Relaxed crystal structures

CuGeO3 (Pmma), relaxed in HSE06:
{"group": "Pmma", "cell": {"a": 9.041, "b": 2.946, "c": 4.948}, "sites": [["Cu", "2c", 0, 0, 0.5], ["Ge", "2f", 0.25, 0.5, 0.1116], ["O", "2e", 0.25, 0, 0.913], ["O", "4j", 0.0911, 0.5, 0.3101]]}

MnGaO3 (Pmma), relaxed in r2SCAN:
{"group": "Pmma", "cell": {"a": 7.962, "b": 2.946, "c": 4.694}, "sites": [["Mn", "2c", 0, 0, 0.5], ["Ga", "2f", 0.25, 0.5, 0.0089], ["O", "2e", 0.25, 0, 0.7798], ["O", "4j", 0.0749, 0.5, 0.272]]}

MnGaO3 (Pmma), relaxed in HSE06:
{"group": "Pmma", "cell": {"a": 8.033, "b": 2.941, "c": 4.709}, "sites": [["Mn", "2c", 0, 0, 0.5], ["Ga", "2f", 0.25, 0.5, 0.0141], ["O", "2e", 0.25, 0, 0.7866], ["O", "4j", 0.076, 0.5, 0.2756]]}

KSbO3 (Cmcm), relaxed in r2SCAN:
{"group": "Cmcm", "cell": {"a": 3.044, "b": 11.881, "c": 7.522}, "sites": [["K", "4c", 0, 0.2564, 0.25], ["Sb", "4a", 0, 0, 0], ["O", "4c", 0, 0.9476, 0.25], ["O", "8f", 0, 0.6082, 0.0445]]}

KBiO3 (Cmcm), relaxed in HSE06:
{"group": "Cmcm", "cell": {"a": 3.2, "b": 12.077, "c": 7.84}, "sites": [["K", "4c", 0, 0.2579, 0.25], ["Bi", "4a", 0, 0, 0], ["O", "4c", 0, 0.9411, 0.25], ["O", "8f", 0, 0.6114, 0.0466]]}

RbBiO3 (Cmcm), relaxed in HSE06:
{"group": "Cmcm", "cell": {"a": 3.225, "b": 12.686, "c": 7.89}, "sites": [["Rb", "4c", 0, 0.2567, 0.25], ["Bi", "4a", 0, 0, 0], ["O", "4c", 0, 0.946, 0.25], ["O", "8f", 0, 0.6059, 0.0444]]}

CdPtO3 (Cmcm), relaxed in HSE06:
{"group": "Cmcm", "cell": {"a": 3.087, "b": 10.062, "c": 7.265}, "sites": [["Cd", "4c", 0, 0.2551, 0.25], ["Pt", "4a", 0, 0, 0], ["O", "4c", 0, 0.9185, 0.25], ["O", "8f", 0, 0.626, 0.0456]]}

CdPtO3 (Pmma), relaxed in HSE06:
{"group": "Pmma", "cell": {"a": 7.287, "b": 3.156, "c": 5.278}, "sites": [["Cd", "2e", 0.25, 0, 0.4587], ["Pt", "2b", 0, 0.5, 0], ["O", "2f", 0.25, 0.5, 0.1575], ["O", "4i", 0.0418, 0, 0.7686]]}
